Relaxed structures: Fm-3m BaF2(111) on Pnma GeSe(001)

5 cells of BaF2(111) on 2 of GeSe(001), with [1-21] along [010]; the film is strained by +0.4% and +0.2% in the plane and −0.2% along its normal. The learned potential PET-MAD placed the film on the substrate, for up to three pairs of terminations. DFT then relaxed up to 6 Å on each side of the interface, with the rest of the substrate held and the rest of the film rigid, and the same atoms of each slab alone.

The interface (30 Ba, 60 F, 40 Ge and 40 Se atoms), relaxed in r2SCAN+rVV10:
170
Lattice="-7.5709 0 0 -3.7854 -10.9043 0 0 0 60.48" pbc="T T F"
Ge -8.517 -10.392 7.887
Ge -4.731 -10.392 7.887
Se -10.409 -9.37 9.248
Se -6.623 -9.37 9.248
Se -4.735 -1.708 9.168
Se -0.949 -1.708 9.168
Ge -6.627 -6.803 9.713
Ge -2.842 -6.803 9.713
Ge -6.628 -1.326 10.848
Ge -2.843 -1.326 10.848
Se -8.52 -7.095 11.381
Se -4.734 -7.095 11.381
Se -6.623 -3.816 11.462
Se -2.838 -3.816 11.462
Ge -8.517 -9.614 12.033
Ge -4.731 -9.614 12.033
Ge -8.515 -4.086 13.158
Ge -4.73 -4.086 13.158
Se -10.41 -9.292 13.719
Se -6.625 -9.292 13.719
Se -4.732 -1.612 13.822
Se -0.946 -1.612 13.822
Ge -6.625 -6.796 14.302
Ge -2.839 -6.796 14.302
Ge -6.624 -1.344 15.525
Ge -2.839 -1.344 15.525
Se -8.517 -7.064 16.005
Se -4.732 -7.064 16.005
Se -6.625 -3.84 16.108
Se -2.839 -3.84 16.108
Ge -8.517 -9.56 16.588
Ge -4.732 -9.56 16.588
Ge -8.517 -4.108 17.811
Ge -4.732 -4.108 17.811
Se -10.41 -9.292 18.29
Se -6.625 -9.292 18.29
Se -4.732 -1.612 18.394
Se -0.946 -1.612 18.394
Ge -6.625 -6.796 18.873
Ge -2.839 -6.796 18.873
Ge -6.624 -1.344 20.096
Ge -2.839 -1.344 20.096
Se -8.517 -7.064 20.576
Se -4.732 -7.064 20.576
Se -6.625 -3.84 20.679
Se -2.839 -3.84 20.679
Ge -8.517 -9.56 21.159
Ge -4.732 -9.56 21.159
Ge -8.517 -4.108 22.382
Ge -4.732 -4.108 22.382
Se -10.41 -9.292 22.862
Se -6.625 -9.292 22.862
Se -4.732 -1.612 22.965
Se -0.946 -1.612 22.965
Ge -6.625 -6.796 23.445
Ge -2.839 -6.796 23.445
Ge -6.624 -1.344 24.667
Ge -2.839 -1.344 24.667
Se -8.517 -7.064 25.147
Se -4.732 -7.064 25.147
Se -6.627 -3.828 25.226
Se -2.841 -3.836 25.262
Ge -8.504 -9.544 25.815
Ge -4.735 -9.543 25.815
Ge -8.505 -4.164 26.925
Ge -4.745 -4.159 26.935
Se -10.404 -9.304 27.535
Se -6.619 -9.268 27.532
Se -4.746 -1.601 27.543
Se -0.944 -1.614 27.564
Ge -6.615 -6.781 28.104
Ge -2.826 -6.832 28.121
Ge -2.855 -1.416 29.247
Ge -6.624 -1.312 29.243
Se -2.856 -3.968 29.443
Se -6.583 -3.905 29.712
Se -8.484 -7.159 29.826
Se -4.739 -7.184 29.827
Ge -8.549 -4.863 30.94
Ge -4.622 -4.928 30.999
F -6.91 -9.698 33.225
F -3.123 -7.473 33.237
F -6.91 -5.355 33.163
F -3.128 -3.124 33.246
F -6.916 -0.971 33.178
Ba -9.432 -9.676 33.963
Ba -5.649 -7.526 33.976
Ba -5.663 -3.127 34.019
Ba -1.862 -0.957 33.993
Ba -1.91 -5.332 34.136
F -4.373 -9.689 34.902
F -8.169 -7.504 34.927
F -4.428 -5.319 34.943
F -8.17 -3.149 34.932
F -4.399 -0.955 34.908
F -9.438 -9.683 36.629
F -5.652 -7.512 36.639
F -1.868 -0.956 36.64
F -1.875 -5.322 36.731
F -5.657 -3.133 36.657
Ba -4.385 -9.681 37.543
Ba -4.39 -0.955 37.546
Ba -8.17 -7.516 37.561
Ba -4.41 -5.325 37.573
Ba -8.176 -3.129 37.57
F -6.915 -9.683 38.453
F -3.129 -7.502 38.453
F -6.915 -5.321 38.453
F -3.129 -3.14 38.453
F -6.915 -0.959 38.453
F -4.391 -9.683 40.227
F -8.176 -7.502 40.227
F -4.391 -5.321 40.227
F -8.176 -3.14 40.227
F -4.391 -0.959 40.227
Ba -6.915 -9.683 41.114
Ba -3.129 -7.502 41.114
Ba -6.915 -5.321 41.114
Ba -3.129 -3.14 41.114
Ba -6.915 -0.959 41.114
F -9.438 -9.683 42.001
F -5.653 -7.502 42.001
F -1.867 -5.321 42.001
F -5.653 -3.14 42.001
F -1.867 -0.959 42.001
F -6.915 -9.683 43.775
F -3.129 -7.502 43.775
F -6.915 -5.321 43.775
F -3.129 -3.14 43.775
F -6.915 -0.959 43.775
Ba -9.438 -9.683 44.662
Ba -5.653 -7.502 44.662
Ba -1.867 -5.321 44.662
Ba -5.653 -3.14 44.662
Ba -1.867 -0.959 44.662
F -4.391 -9.683 45.549
F -8.176 -7.502 45.549
F -4.391 -5.321 45.549
F -8.176 -3.14 45.549
F -4.391 -0.959 45.549
F -9.438 -9.683 47.323
F -5.653 -7.502 47.323
F -1.867 -5.321 47.323
F -5.653 -3.14 47.323
F -1.867 -0.959 47.323
Ba -4.395 -9.684 48.22
Ba -8.18 -7.503 48.22
Ba -4.395 -5.322 48.22
Ba -8.18 -3.141 48.22
Ba -4.395 -0.96 48.22
F -6.912 -9.682 49.123
F -3.127 -7.501 49.123
F -6.912 -5.32 49.123
F -3.127 -3.139 49.123
F -6.912 -0.959 49.123
F -4.392 -9.684 50.863
F -8.178 -7.504 50.863
F -4.392 -5.323 50.863
F -8.178 -3.142 50.863
F -4.392 -0.961 50.863
Ba -6.916 -9.687 51.764
Ba -3.13 -7.506 51.764
Ba -6.916 -5.325 51.764
Ba -3.13 -3.144 51.764
Ba -6.916 -0.963 51.764
F -9.436 -9.682 52.579
F -5.651 -7.502 52.579
F -1.865 -5.321 52.579
F -5.651 -3.14 52.579
F -1.865 -0.959 52.579

The strained slab of Fm-3m BaF2(111) alone (30 Ba and 60 F atoms), relaxed in r2SCAN+rVV10:
90
Lattice="-7.5709 0 0 -3.7854 -10.9043 0 0 0 33.6" pbc="T T F"
F -6.913 -9.684 7.108
F -3.128 -7.504 7.108
F -6.912 -5.32 7.108
F -3.129 -3.14 7.108
F -6.909 -0.955 7.112
Ba -9.44 -9.685 7.923
Ba -5.654 -7.503 7.924
Ba -1.869 -5.321 7.924
Ba -5.654 -3.14 7.926
Ba -1.871 -0.96 7.927
F -4.391 -9.681 8.825
F -8.174 -7.503 8.824
F -4.386 -5.321 8.824
F -8.174 -3.14 8.823
F -4.388 -0.959 8.827
F -9.438 -9.679 10.564
F -5.654 -7.498 10.566
F -1.868 -5.316 10.564
F -5.653 -3.138 10.564
F -1.866 -0.955 10.566
Ba -4.391 -9.679 11.467
Ba -8.177 -7.499 11.468
Ba -4.39 -5.318 11.469
Ba -8.175 -3.137 11.469
Ba -4.391 -0.956 11.47
F -6.912 -9.68 12.366
F -3.126 -7.499 12.366
F -6.912 -5.318 12.366
F -3.126 -3.137 12.366
F -6.912 -0.956 12.366
F -4.388 -9.68 14.14
F -8.173 -7.499 14.14
F -4.388 -5.318 14.14
F -8.173 -3.137 14.14
F -4.388 -0.956 14.14
Ba -6.912 -9.68 15.027
Ba -3.126 -7.499 15.027
Ba -6.912 -5.318 15.027
Ba -3.126 -3.137 15.027
Ba -6.912 -0.956 15.027
F -9.435 -9.68 15.914
F -5.65 -7.499 15.914
F -1.864 -5.318 15.914
F -5.65 -3.137 15.914
F -1.864 -0.956 15.914
F -6.912 -9.68 17.688
F -3.126 -7.499 17.688
F -6.912 -5.318 17.688
F -3.126 -3.137 17.688
F -6.912 -0.956 17.688
Ba -9.435 -9.68 18.575
Ba -5.65 -7.499 18.575
Ba -1.864 -5.318 18.575
Ba -5.65 -3.137 18.575
Ba -1.864 -0.956 18.575
F -4.388 -9.68 19.462
F -8.173 -7.499 19.462
F -4.388 -5.318 19.462
F -8.173 -3.137 19.462
F -4.388 -0.956 19.462
F -9.435 -9.68 21.235
F -5.65 -7.499 21.235
F -1.864 -5.318 21.235
F -5.65 -3.137 21.235
F -1.864 -0.956 21.235
Ba -4.392 -9.68 22.133
Ba -8.177 -7.499 22.133
Ba -4.392 -5.319 22.133
Ba -8.177 -3.138 22.133
Ba -4.392 -0.957 22.133
F -6.909 -9.679 23.036
F -3.124 -7.498 23.036
F -6.909 -5.317 23.036
F -3.124 -3.136 23.036
F -6.909 -0.955 23.036
F -4.389 -9.681 24.776
F -8.175 -7.5 24.776
F -4.389 -5.32 24.776
F -8.175 -3.139 24.776
F -4.389 -0.958 24.776
Ba -6.913 -9.683 25.676
Ba -3.127 -7.502 25.676
Ba -6.913 -5.321 25.676
Ba -3.127 -3.141 25.676
Ba -6.913 -0.96 25.676
F -9.433 -9.679 26.492
F -5.648 -7.498 26.492
F -1.862 -5.317 26.492
F -5.648 -3.137 26.492
F -1.863 -0.956 26.492
